Relaxed surfaces of K2Ba6Cd7Sn9Ge30 (R3)

Miller indices refer to the conventional cell with roughly a = 15.9 Å, c = 19.4 Å. A slab's termination, or an adsorbate's site, needn't be the most stable one. Unless it was free, the lattice is the bulk crystal's, which may come from another functional.

A (2-1-13) slab (18 Ba, 21 Cd, 90 Ge, 6 K and 27 Sn atoms), relaxed in r2SCAN+rVV10 with the first 69 atoms held:
162
Lattice="11.2284 0 0 -0.0506 25.1527 0 0 0 30.7067" pbc="T T F"
Ge 1.242 6.468 12.178
Sn 9.802 6.588 12.234
Ge 9.042 4.055 12.494
Ge 2.082 4.16 12.529
Sn 11.19 2.49 12.567
K 5.495 12.534 12.782
Ba 5.247 6.569 12.912
Ge 11.121 22.692 12.915
Cd 1.928 21.005 13.041
Ba 8.249 24.723 12.976
Sn 9.035 21.064 13.073
Ba 5.191 19.347 13.151
Ba 2.757 24.567 13.22
Ge 9.812 18.487 13.344
Ge 1.064 18.533 13.429
Ge 3.548 9.822 13.711
Ba 0.217 15.138 13.792
Ge 7.437 9.627 13.895
Sn 8.932 11.814 14.046
Cd 2.1 11.994 14.015
Ge 5.386 2.502 14.154
Ge 5.515 22.894 14.219
Sn 6.933 15.648 14.253
Ge 4.201 15.725 14.318
Sn 2.013 7.757 14.376
Ge 9.006 7.825 14.498
Sn 7.665 3.771 14.75
Ge 3.347 3.856 14.675
Ge 11.045 1.292 14.951
Ge 3.483 21.702 15.143
Ge 7.504 21.742 15.137
Ge 8.36 17.695 15.221
K 11.152 5.001 15.346
Ge 11.189 11.124 15.308
Cd 2.666 17.624 15.31
Cd 11.14 23.836 15.287
Cd 5.577 0.159 15.369
Ge 5.435 9.795 15.372
Ge 3.382 13.712 15.541
Ge 7.597 13.477 15.623
Ge 11.053 8.655 15.689
Ge 7.657 6.219 15.823
Ge 3.39 6.04 15.853
Ge 9.132 2.117 16.298
Sn 1.947 2.182 16.274
Cd 6.804 19.516 16.347
Ge 4.128 19.572 16.348
Ba 0.478 20.286 16.327
Sn 5.399 12.284 16.504
Cd 5.473 7.466 16.604
Ge 8.991 23.113 16.63
Ge 2.112 23.226 16.627
Ge 7.79 0.111 16.792
Ge 3.491 0.133 16.968
Ge 1.191 16.516 17.19
Sn 9.751 16.636 17.246
Ge 8.991 14.102 17.506
Ge 2.031 14.207 17.541
Sn 11.139 12.538 17.579
K 5.445 22.582 17.794
Ge 11.121 7.587 17.927
Ba 5.197 16.617 17.925
Ba 8.249 9.617 17.988
Cd 1.928 5.899 18.054
Sn 9.035 5.959 18.085
Ba 5.191 4.242 18.163
Ba 2.757 9.462 18.232
Ge 1.064 3.428 18.441
Ge 9.812 3.382 18.357
Ge 11.114 13.142 7.474
Ge 1.337 8.554 8.103
Cd 1.576 11.24 8.163
Ge 3.882 24.818 8.156
Ba 4.892 9.37 8.32
Sn 9.478 11.299 8.34
Ba 5.514 21.766 8.381
Ba 8.409 14.881 8.465
Ge 10.265 8.784 8.631
Ba 2.596 14.86 8.635
Sn 9.162 1.95 8.69
Ge 5.463 12.833 8.807
Cd 2.397 1.459 9.291
Sn 7.004 5.625 9.389
Sn 2.197 23.114 9.41
Ba 0.101 4.802 9.49
Sn 7.859 18.88 9.456
Ge 7.68 25.013 9.461
Ge 4.468 5.835 9.699
Ge 8.913 23.012 9.66
Ge 11.041 16.43 9.763
Ge 5.516 17.708 9.775
Ge 3.494 18.926 9.777
Ge 7.415 11.784 10.004
Ge 8.552 7.744 10.149
Ge 3.484 11.731 10.107
K -0.026 20.138 10.065
Cd 2.578 7.6 10.224
Ge 11.196 1.089 10.313
Cd 11.103 13.653 10.272
Ge 5.343 24.908 10.252
Ge 3.428 3.714 10.429
Cd 5.536 15.092 10.353
Ge 7.744 3.337 10.541
Ge 11.09 23.763 10.669
Ge 3.331 21.176 10.833
Ge 7.673 21.232 10.834
Ge 9.191 17.229 11.233
Sn 1.869 17.286 11.244
Ge 4.15 9.523 11.343
Cd 6.883 9.516 11.292
Sn 5.434 2.253 11.431
Ge 2.1 13.131 11.638
Ge 8.919 13.055 11.628
Cd 5.475 22.617 11.636
Ba 0.389 10.105 11.691
Ge 7.757 15.258 11.799
Ge 3.443 15.205 11.978
Ba 0.071 25.038 18.73
Ge 3.495 19.782 18.751
Ge 7.324 19.595 18.894
Sn 8.705 21.867 19.024
Cd 2.176 22.052 19.069
Ge 5.536 7.876 19.226
Ge 5.356 12.538 19.2
Sn 6.944 0.545 19.294
Ge 4.261 0.694 19.273
Sn 1.983 17.671 19.484
Ge 8.826 17.743 19.512
Ge 3.335 13.96 19.66
Sn 7.622 13.886 19.778
Ge 11.165 11.322 19.895
Ge 7.479 6.629 20.126
Ge 10.931 18.897 20.14
Ge 11.069 21.299 20.071
Ge 3.554 6.588 20.169
Ge 8.364 2.602 20.287
Cd 2.882 2.651 20.376
Cd 10.974 8.722 20.384
Ge 5.382 19.862 20.375
Cd 5.605 10.247 20.504
Ge 3.473 23.869 20.574
Ge 7.254 23.411 20.655
Ge 9.041 11.866 20.952
K 11.084 15.026 20.981
Ge 3.273 15.945 21.142
Sn 2.1 12.064 21.211
Ge 7.823 16.156 21.183
Cd 6.602 4.35 21.265
Ba 0.414 5.017 21.326
Cd 5.498 17.42 21.339
Ge 7.997 9.817 21.574
Ge 4.021 4.675 21.683
Ge 2.016 7.866 21.733
Ge 3.325 9.845 21.766
Sn 9.836 1.136 21.928
Ge 9.023 7.617 21.858
Sn 5.197 22.135 21.895
Ge 9.312 23.741 21.874
Ge 1.636 24.427 21.992
Ge 1.131 1.608 22.116
Sn 0.115 22.223 22.685
K 5.544 7.519 22.982

A (10-10) slab (18 Ba, 21 Cd, 90 Ge, 6 K and 27 Sn atoms), relaxed in r2SCAN+rVV10 with the first 57 atoms held:
162
Lattice="15.9152 0 0 0 19.3603 0 0 0 29.4009" pbc="T T F"
Ge 11.373 8.44 12.275
Ge 4.597 18.166 12.312
Ba 13.762 17.743 12.494
Ge 10.425 16.663 12.771
Sn 5.465 6.94 13.052
Ge 7.958 3.628 13.242
Ba 12.366 4.836 13.183
Ge 7.958 6.054 13.242
K 7.958 9.711 13.242
Ge 7.958 13.124 13.242
Ba 4.633 14.297 13.179
Cd 11.881 14.515 13.221
Cd 7.958 15.83 13.242
K 7.958 19.317 13.242
Ge 3.827 4.84 13.321
Sn 5.471 2.741 13.547
Ge 10.358 12.367 13.498
Ge 11.354 1.281 14.041
Ba 13.66 11.29 14.048
Cd 4.603 10.844 14.138
Ge 1.996 11.294 14.219
Cd 13.935 1.608 14.449
Sn 15.869 5.252 14.436
Ge 15.666 14.933 14.389
Ge 14.91 7.734 14.495
Cd 0.901 17.297 14.482
Ge 11.067 8.479 14.75
Sn 10.925 18.159 14.902
Ba 1.717 1.39 14.988
Sn 5.036 18.159 14.982
Sn 9.465 2.741 15.243
Ge 5.096 8.479 15.181
Ge 6.536 12.367 15.193
Ge 2.485 5.259 15.39
Ge 13.37 14.893 15.361
Sn 9.04 6.94 15.495
Sn 0.979 9.194 15.53
Ge 7.131 16.663 15.614
Ge 14.936 18.82 15.629
Cd 10.411 10.844 15.699
Ge 5.567 1.281 15.783
Sn 1.41 13.393 15.772
Ge 14.274 3.756 15.934
Ge 12.968 7.574 16.031
Ge 3.037 7.574 16.186
Ba 9.565 14.297 16.153
Ge 2.867 17.261 16.227
Ge 13.089 17.261 16.158
Ge 7.917 10.808 16.529
Ge 8.833 18.166 16.617
Ge 7.868 1.121 16.696
Ge 7.087 8.44 16.683
Cd 6.014 14.515 16.65
Ge 10.092 4.84 16.779
Ge 12.555 5.259 16.907
Ge 3.415 14.893 16.869
Ba 5.804 4.836 17.089
Ge 2.619 10.606 7.72
Ge 0.339 19.053 8.176
Ba 5.819 10.853 8.273
K 0.039 13.04 8.294
K 0.146 3.215 8.517
Ge 11.427 17.438 8.537
Ge 0.103 6.75 8.837
Cd 3.426 8.304 8.829
Cd 0.553 9.41 8.775
Sn 13.598 19.068 8.782
Ge 2.347 5.94 9.083
Ge 3.142 14.362 9.055
Sn 13.492 15.741 9.141
Ba 3.659 17.923 9.091
Ba 12.458 7.863 9.178
Ge 9.846 4.924 9.349
Ge 15.786 16.955 9.349
Ge 7.513 8.103 9.429
Ge 6.867 1.527 9.734
Cd 12.368 4.209 9.706
Ge 3.311 1.922 9.785
Ba 5.767 5.013 9.891
Cd 5.636 14.5 9.907
Sn 7.829 18.426 9.936
Sn 13.009 11.601 9.96
Cd 8.785 10.402 10.122
Sn 2.939 11.867 10.128
Ge 13.13 1.725 10.459
Ge 14.496 5.754 10.568
Ba 9.917 14.162 10.557
Sn 1.128 0.605 10.721
Ge 5.386 8.539 10.787
Ge 10.43 18.136 10.775
Sn 9.022 2.821 10.878
Ge 15.114 10.169 10.933
Ge 7.03 12.43 10.949
Sn 1.604 15.6 10.903
Cd 2.476 4.125 11.086
Sn 9.322 6.922 11.103
Ge 13.512 14 11.159
Ge 6.339 16.708 11.267
Ge 5.006 1.152 11.415
Ge 11.001 1.102 11.581
Ge 10.971 10.829 11.586
Ge 5.085 10.979 11.551
Ge 15.886 4.246 11.948
Ge 0.91 11.674 11.969
Ge 15.034 1.899 12.053
Ba 1.697 7.591 12.111
Cd 14.035 8.021 12.074
Ge 15.8 13.942 12.129
Ge 2.111 17.919 12.225
Ba 12.394 1.141 17.524
Ge 2.394 3.84 17.456
Ba 3.999 11.18 17.565
Sn 13.57 13.429 17.643
K 15.89 6.398 17.712
K 15.888 16.16 17.688
Cd 3.971 1.768 17.806
Ge 11.908 11.34 17.767
Ge 15.882 0.186 17.897
Cd 15.811 2.918 17.873
Ge 0.098 10.093 17.852
Ge 0.147 12.514 17.931
Ge 2.451 18.911 18.004
Sn 13.509 9.229 18.134
Ge 3.435 7.735 18.649
Ba 5.845 17.923 18.612
Cd 12.495 17.235 18.787
Ge 9.904 17.863 18.85
Ge 7.514 1.999 18.967
Ge 7.304 14.28 18.996
Cd 6.043 7.919 19.138
Sn 8.19 11.758 19.055
Cd 8.978 4.203 19.153
Ge 3.224 14.864 19.346
Sn 12.879 5.398 19.634
Ba 9.687 7.952 19.638
Sn 2.876 5.335 19.671
Ge 13.219 14.968 19.8
Sn 1.588 9.232 19.887
Ge 11.104 13.772 19.93
Ge 14.462 18.752 19.867
Ge 10.707 11.358 19.986
Ge 5.312 1.839 20.118
Ge 5.229 13.763 20.118
Cd 2.342 17.233 20.06
Sn 1.298 13.245 20.246
Sn 9.364 0.686 20.318
Ge 15.061 3.957 20.252
Sn 9.226 15.645 20.27
Ge 5.267 4.251 20.388
Ge 7.1 5.759 20.366
Ge 6.491 10.206 20.356
Ba 1.632 1.582 20.527
Ge 11.192 2.634 20.532
Ge 13.336 7.932 20.49
Cd 13.769 1.739 20.849
Ge 15.714 7.421 20.79
Ge 4.661 11.571 20.894
Ge 15.39 15.138 20.92
Ge 10.673 4.866 21.228
Ge 0.057 17.41 21.311
Ge 0.798 5.306 21.503
Ge 2.33 11.159 21.683

A (11-23) slab (18 Ba, 21 Cd, 90 Ge, 6 K and 27 Sn atoms), relaxed in r2SCAN+rVV10 with the first 67 atoms held:
162
Lattice="11.2284 0 0 0.0506 25.1527 0 0 0 30.9093" pbc="T T F"
Sn 9.802 13.238 12.38
Ge 11.172 20.682 12.529
Ge 11.24 25.083 12.543
Sn 7.665 9.475 12.713
Ge 3.347 9.588 12.703
Ba 5.247 12.816 12.912
Ge 9.132 7.224 12.965
Sn 1.947 7.29 12.985
Ge 4.178 16.128 13.416
Cd 6.855 16.084 13.381
Ba 0.217 4.055 13.728
Ge 3.534 18.556 13.723
Ge 7.555 18.592 13.742
Ge 5.566 20.063 13.695
Ba 0.529 16.713 13.825
Ba 8.3 22.273 13.792
K 11.152 10.104 13.925
Ba 2.808 22.002 13.894
Sn 5.399 0.145 14.196
Ge 7.597 1.628 14.202
Ge 3.382 1.866 14.277
Sn 6.933 4.188 14.403
Ge 4.201 4.211 14.5
Sn 2.013 12.894 14.796
Ge 9.006 12.875 14.934
Ge 3.39 10.634 14.953
Ge 7.657 10.795 15.036
Cd 11.191 20.18 15.114
Sn 11.19 24.859 15.209
Ge 9.812 7.006 15.371
Ge 1.064 6.993 15.466
Ge 7.437 14.68 15.529
Ge 3.548 14.947 15.497
Ba 5.191 7.812 15.73
Ge 9.042 18.798 15.758
Ge 2.163 18.89 15.824
Ge 8.991 1.003 16.086
Cd 5.577 21.315 16.062
Ge 2.031 1.067 16.177
Cd 2.666 5.139 16.431
Ge 8.36 5.25 16.402
Cd 5.473 11.328 16.408
Ge 11.053 12.829 16.385
K 5.495 17.676 16.374
Ge 11.045 22.472 16.404
Ge 5.386 23.919 16.489
Cd 1.928 9.206 16.634
Sn 9.035 9.235 16.694
Ge 5.435 13.932 16.813
Sn 8.932 16.343 16.957
Cd 2.1 16.506 17.039
Ge 7.79 20.425 17.174
Ge 1.191 3.127 17.276
Ge 3.491 20.338 17.328
Sn 9.751 3.19 17.392
Ge 11.121 10.634 17.541
Ge 11.189 15.036 17.556
Sn 7.665 24.58 17.725
Ge 3.347 24.693 17.715
Ba 5.197 2.769 17.925
Ge 9.132 22.329 17.977
Sn 1.947 22.395 17.997
Cd 6.804 6.037 18.393
Ge 4.128 6.081 18.428
Ge 3.483 8.508 18.735
Ge 5.515 10.016 18.707
Ge 7.504 8.545 18.754
Ge 3.937 0.999 8.104
Ge 7.839 3.93 8.286
Cd 6.573 1.601 8.384
Ba 5.44 23.037 8.418
Ge 5.585 5.052 8.757
Sn 5.511 9.864 8.933
Sn 7.137 14.289 8.872
K 11.191 20.138 8.855
Ge 3.914 3.326 8.951
Ba 0.602 1.155 9.195
Ba 8.132 7.207 9.353
Ba 11.157 14.095 9.351
Ba 2.989 7.17 9.528
Ge 7.302 11.735 9.534
Ge 3.807 11.805 9.585
Sn 2.012 22.96 9.565
Ge 4.532 14.052 9.699
Ge 3.467 20.722 9.698
Sn 11.176 9.718 9.777
Ge 7.65 20.789 9.82
Cd 11.181 5.005 10.266
Ge 1.09 17.071 10.335
Ge 8.825 22.827 10.319
Ge 7.534 24.931 10.343
Ge 3.579 25.055 10.379
Ge 8.947 3.685 10.587
Ge 2.202 3.734 10.714
Ge 9.999 16.989 10.784
Ba 5.31 18.073 10.813
Ge 9.102 11.012 11.029
Ge 1.979 11.055 11.09
Ge 8.303 15.212 11.229
Cd 5.604 6.137 11.289
Ge 11.054 7.462 11.334
Cd 2.782 15.24 11.299
Cd 5.444 21.478 11.445
Ge 11.103 22.872 11.371
Ge 5.403 8.818 11.492
Cd 2.031 19.335 11.499
K 5.602 2.573 11.567
Sn 9.042 19.35 11.632
Ge 5.543 24.149 11.71
Sn 8.957 1.299 11.935
Cd 2.147 1.38 12.08
Ge 7.883 5.259 12.205
Ge 1.288 13.186 12.236
Ge 3.424 5.185 12.329
Ba 11.263 19.195 18.56
K 11.089 0.105 18.734
Ba 0.372 6.679 18.711
Ba 8.226 12.513 18.88
Ba 2.736 12.198 19.065
Sn 5.369 15.29 19.153
Ge 7.614 16.682 19.224
Ge 3.312 16.981 19.299
Sn 7.04 19.249 19.481
Ge 4.267 19.269 19.525
Ba 5.282 22.468 19.703
Ge 8.921 2.74 19.939
Sn 1.885 2.766 19.89
Ge 3.327 0.45 20.023
Ge 7.75 0.554 20.129
Cd 11.161 10.09 20.169
Sn 11.108 14.837 20.242
Ge 7.334 4.541 20.433
Ge 3.634 4.745 20.448
Ge 9.828 22.018 20.399
Ge 1.094 22.067 20.497
Ge 9.002 8.673 20.728
Ge 2.155 8.746 20.832
Cd 5.48 1.349 21.15
Cd 5.61 11.123 21.154
Ge 8.878 15.956 21.181
Ge 1.968 16.2 21.229
Ge 5.394 13.761 21.308
Cd 2.424 19.98 21.293
Ge 11.105 12.424 21.372
Ge 10.882 2.707 21.495
Sn 9.139 6.134 21.54
Cd 1.555 24.43 21.527
K 5.562 7.527 21.595
Ge 8.278 20.423 21.616
Sn 9.502 24.389 21.666
Ge 5.449 3.853 21.846
Cd 1.915 6.256 21.828
Sn 9.93 18.305 21.827
Ge 3.253 10.415 22.122
Ge 7.832 10.254 22.212
Ge 3.187 14.251 22.157
Ge 8.872 12.355 22.355
Ge 11.08 4.911 22.619
Ge 1.155 18.126 22.588
Ge 11.121 0.733 23.03
Sn 7.434 14.55 23.016
Sn 1.788 12.312 23.258

A (11-23) slab (18 Ba, 21 Cd, 90 Ge, 6 K and 27 Sn atoms), relaxed in r2SCAN+rVV10 with the first 67 atoms held:
162
Lattice="11.2284 0 0 0.0506 25.1527 0 0 0 30.9093" pbc="T T F"
Sn 9.802 13.238 12.38
Ge 11.172 20.682 12.529
Ge 11.24 25.083 12.543
Sn 7.665 9.475 12.713
Ge 3.347 9.588 12.703
Ba 5.247 12.816 12.912
Ge 9.132 7.224 12.965
Sn 1.947 7.29 12.985
Ge 4.178 16.128 13.416
Cd 6.855 16.084 13.381
Ba 0.217 4.055 13.728
Ge 3.534 18.556 13.723
Ge 7.555 18.592 13.742
Ge 5.566 20.063 13.695
Ba 0.529 16.713 13.825
Ba 8.3 22.273 13.792
K 11.152 10.104 13.925
Ba 2.808 22.002 13.894
Sn 5.399 0.145 14.196
Ge 7.597 1.628 14.202
Ge 3.382 1.866 14.277
Sn 6.933 4.188 14.403
Ge 4.201 4.211 14.5
Sn 2.013 12.894 14.796
Ge 9.006 12.875 14.934
Ge 3.39 10.634 14.953
Ge 7.657 10.795 15.036
Cd 11.191 20.18 15.114
Sn 11.19 24.859 15.209
Ge 9.812 7.006 15.371
Ge 1.064 6.993 15.466
Ge 7.437 14.68 15.529
Ge 3.548 14.947 15.497
Ba 5.191 7.812 15.73
Ge 9.042 18.798 15.758
Ge 2.163 18.89 15.824
Ge 8.991 1.003 16.086
Cd 5.577 21.315 16.062
Ge 2.031 1.067 16.177
Cd 2.666 5.139 16.431
Ge 8.36 5.25 16.402
Cd 5.473 11.328 16.408
Ge 11.053 12.829 16.385
K 5.495 17.676 16.374
Ge 11.045 22.472 16.404
Ge 5.386 23.919 16.489
Cd 1.928 9.206 16.634
Sn 9.035 9.235 16.694
Ge 5.435 13.932 16.813
Sn 8.932 16.343 16.957
Cd 2.1 16.506 17.039
Ge 7.79 20.425 17.174
Ge 1.191 3.127 17.276
Ge 3.491 20.338 17.328
Sn 9.751 3.19 17.392
Ge 11.121 10.634 17.541
Ge 11.189 15.036 17.556
Sn 7.665 24.58 17.725
Ge 3.347 24.693 17.715
Ba 5.197 2.769 17.925
Ge 9.132 22.329 17.977
Sn 1.947 22.395 17.997
Cd 6.804 6.037 18.393
Ge 4.128 6.081 18.428
Ge 3.483 8.508 18.735
Ge 5.515 10.016 18.707
Ge 7.504 8.545 18.754
Ge 3.93 0.987 8.092
Ge 7.845 3.917 8.273
Cd 6.565 1.594 8.377
Ba 5.447 23.034 8.418
Ge 5.593 5.021 8.786
Ge 3.907 3.319 8.94
Sn 5.51 9.881 8.937
Sn 7.129 14.284 8.869
K 11.191 20.133 8.855
Ba 0.614 1.144 9.193
Ba 11.163 14.078 9.347
Ba 8.126 7.213 9.354
Ba 2.994 7.166 9.532
Ge 7.313 11.736 9.551
Ge 3.804 11.818 9.596
Sn 2.029 22.946 9.596
Ge 4.518 14.067 9.693
Ge 3.472 20.714 9.713
Sn 11.187 9.714 9.776
Ge 7.657 20.787 9.821
Cd 11.177 5.008 10.269
Ge 1.079 17.064 10.333
Ge 8.824 22.83 10.325
Ge 7.531 24.93 10.354
Ge 3.588 25.052 10.378
Ge 8.947 3.68 10.573
Ge 2.198 3.736 10.707
Ge 9.994 16.983 10.795
Ba 5.323 18.055 10.812
Ge 9.116 11.007 11.03
Ge 1.976 11.054 11.093
Ge 8.297 15.207 11.227
Cd 5.607 6.144 11.309
Ge 11.054 7.462 11.336
Cd 2.774 15.237 11.303
Cd 5.46 21.473 11.446
Ge 11.103 22.875 11.369
Ge 5.403 8.824 11.49
Cd 2.025 19.324 11.499
K 5.598 2.568 11.567
Sn 9.046 19.347 11.632
Ge 5.545 24.143 11.712
Sn 8.96 1.301 11.936
Cd 2.15 1.379 12.079
Ge 7.89 5.252 12.202
Ge 1.283 13.183 12.24
Ge 3.421 5.18 12.33
Ba 11.253 19.186 18.56
K 11.094 0.11 18.724
Ba 0.365 6.691 18.711
Ba 8.203 12.482 18.888
Ba 2.739 12.195 19.052
Sn 5.361 15.3 19.148
Ge 7.61 16.687 19.223
Ge 3.305 16.989 19.301
Ge 4.266 19.274 19.519
Sn 7.035 19.255 19.479
Ba 5.28 22.497 19.717
Ge 8.912 2.728 19.934
Sn 1.891 2.758 19.879
Ge 3.374 0.471 20.015
Ge 7.709 0.555 20.132
Cd 11.155 10.096 20.173
Sn 11.104 14.833 20.242
Ge 7.303 4.519 20.432
Ge 3.636 4.735 20.45
Ge 9.839 22.022 20.397
Ge 1.104 22.074 20.506
Ge 9.002 8.667 20.73
Ge 2.146 8.741 20.832
Cd 5.48 1.478 21.204
Cd 5.584 11.109 21.161
Ge 8.871 15.95 21.178
Ge 1.966 16.193 21.23
Ge 5.368 13.755 21.288
Cd 2.422 19.972 21.29
Ge 11.106 12.427 21.389
Ge 10.884 2.711 21.483
Sn 9.129 6.116 21.501
Cd 1.592 24.451 21.514
K 5.562 7.522 21.617
Ge 8.286 20.425 21.609
Sn 9.503 24.405 21.638
Cd 1.911 6.246 21.818
Sn 9.922 18.296 21.842
Ge 5.447 3.958 21.972
Ge 3.229 10.421 22.115
Ge 7.811 10.231 22.224
Ge 3.167 14.23 22.155
Ge 8.866 12.325 22.339
Ge 11.067 4.913 22.618
Ge 1.153 18.12 22.588
Ge 11.128 0.731 23.008
Sn 7.42 14.513 22.982
Sn 1.766 12.309 23.302

A (3-1-21) slab (18 Ba, 21 Cd, 90 Ge, 6 K and 27 Sn atoms), relaxed in r2SCAN+rVV10 with the first 70 atoms held:
162
Lattice="11.2284 0 0 0.1519 25.0617 0 0 0 30.8194" pbc="T T F"
Ba 5.343 12.239 12.107
Ba 2.858 2.146 12.297
Ge 4.28 9.042 12.341
Cd 6.956 9.043 12.285
Ba 8.35 2.39 12.452
Ge 7.539 6.483 12.45
Ge 5.536 5.006 12.622
Ge 3.65 6.668 12.645
K 11.304 15.058 12.858
Ba 0.419 21.625 12.931
Cd 5.628 -0.002 13.047
Ge 3.694 23.461 13.026
Ge 7.993 23.637 13.003
Ba 0.63 9.065 13.054
Sn 7.135 21.165 13.442
Ge 4.403 21.1 13.519
Sn 9.187 12.321 13.824
Cd 2.079 12.353 13.764
Ge 3.542 14.554 13.899
Ge 0.062 5.074 13.951
Ge 7.809 14.584 14.078
Ge 11.096 0.42 14.179
Ge 1.394 18.23 14.317
Ba 5.399 17.496 14.42
Sn 9.953 18.174 14.438
Ge 3.635 10.253 14.468
Ge 7.656 10.259 14.508
Sn 9.033 6.338 14.637
Cd 2.201 6.369 14.817
Ge 9.335 24.136 15.008
Sn 5.501 3.881 15.114
Sn 2.15 24.16 15.073
Cd 5.625 13.807 15.327
Ge 5.436 1.219 15.387
Sn 11.24 2.807 15.371
K 5.597 7.604 15.354
Cd 2.869 20.113 15.42
Ge 11.273 12.483 15.451
Ge 8.562 20.203 15.491
Sn 2.165 16.036 15.612
Ge 5.667 11.18 15.657
Ge 9.158 15.914 15.68
Ge 9.143 8.769 15.882
Ge 2.264 8.773 15.995
Ge 7.698 4.766 16.305
Ge 1.266 21.997 16.324
Ge 10.015 22.081 16.278
Ge 3.483 4.848 16.539
Ge 11.205 14.725 16.514
Cd 0.063 10.114 16.602
Sn 7.715 0.627 16.658
Ge 3.398 0.703 16.742
Ge 9.092 2.884 16.935
Ge 2.132 2.849 17.04
Ba 5.393 22.277 17.137
Ba 2.909 12.184 17.327
Cd 7.007 19.082 17.316
Ge 4.33 19.08 17.372
Ba 8.401 12.428 17.482
Ge 7.589 16.521 17.481
Ge 5.587 15.045 17.653
Ge 3.7 16.706 17.675
K 11.203 0.035 17.889
Ba 0.318 6.602 17.961
Ge 7.891 8.613 18.034
Ge 3.593 8.438 18.056
Cd 5.679 10.037 18.078
Ba 0.681 19.104 18.085
Ge 4.302 6.077 18.549
Sn 7.034 6.141 18.472
Ge 8.584 13.7 7.608
Ba 11.125 11.344 8.3
Ge 4.109 13.312 8.382
Ge 3.619 4.885 8.495
Sn 7.126 11.61 8.475
Cd 6.345 14.778 8.519
Ba 0.261 24.164 8.514
Ge 4.57 10.987 8.614
Cd 2.273 2.721 8.838
Ge 7.682 4.765 8.817
Ge 11.211 15.482 8.798
Sn 8.895 2.475 8.931
Ge 0.174 20.287 8.859
Ge 7.527 0.107 9.099
Ge 1.21 8.198 9.208
Ge 3.547 0.254 9.318
Ba 5.509 7.408 9.541
Sn 5.606 18.906 9.655
Sn 2.063 14.167 9.948
Sn 10.002 8.104 9.967
Ge 9.39 14.155 9.969
Cd 2.263 21.367 10.023
Cd 5.465 3.703 10.145
Sn 9.391 21.327 10.064
Sn 0.144 17.875 10.179
K 5.771 22.552 10.207
Ge 11.197 2.412 10.291
Cd 2.788 9.996 10.339
Sn 2.132 5.975 10.444
Ge 8.448 10.245 10.408
Ge 5.612 1.004 10.548
Ge 5.566 16.335 10.528
Ge 9.052 5.714 10.649
Ge 9.124 23.897 10.822
Ge 2.443 23.9 10.929
Ge 1.249 11.989 11.276
Ge 9.975 12.068 11.294
Ge 7.661 19.693 11.271
Ge 11.184 4.643 11.451
Ge 3.783 19.777 11.487
Cd 11.203 0.098 11.627
Ge 3.46 15.736 11.717
Sn 7.88 15.679 11.662
Ge 9.261 17.938 11.862
Ge 2.203 17.914 11.975
Sn 9.301 22.324 18.839
Cd 2.098 22.402 18.772
Ba 5.22 2.664 18.929
Ge 0.142 15.18 18.993
Ge 3.546 24.651 18.967
Ge 8.022 24.66 19.086
Ge 11.159 10.486 19.176
Ge 1.315 3.272 19.351
Sn 9.886 3.181 19.484
Ge 3.771 20.295 19.52
Ge 7.688 20.336 19.526
Sn 9.078 16.438 19.704
Cd 2.212 16.635 19.939
Ge 9.2 9.239 20.03
Sn 2.027 9.158 20.146
Sn 5.691 13.945 20.16
Cd 5.74 24.134 20.286
Ge 5.564 11.265 20.399
Sn 11.185 12.874 20.352
Ge 8.516 5.242 20.585
Ge 11.326 22.623 20.559
Ge 9.307 0.848 20.706
Sn 1.988 1.077 20.722
Cd 2.797 5.051 20.651
K 5.657 17.64 20.68
Ge 5.762 21.312 20.773
Ge 10.08 7.129 20.943
Ge 9.127 18.851 20.94
Ge 2.407 18.996 21.13
Ba 5.302 7.795 21.224
Ge 3.423 14.735 21.208
Ge 2.437 12.641 21.296
Ge 1.135 6.98 21.446
Ge 8.744 12.853 21.389
Cd 11.316 20.154 21.504
Ge 7.742 15.001 21.589
Ge 7.103 1.358 21.741
Sn 7.684 10.509 21.938
Ge 3.597 10.597 21.862
Ge 11.315 24.734 21.908
Ba 3.076 22.582 22.033
Cd 6.713 4.048 22.069
Ba 8.302 22.866 22.2
Ge 4.026 1.875 22.317
Ge 4.219 4.211 22.704
K 11.265 10.157 22.906
Ge 5.667 25.029 22.937
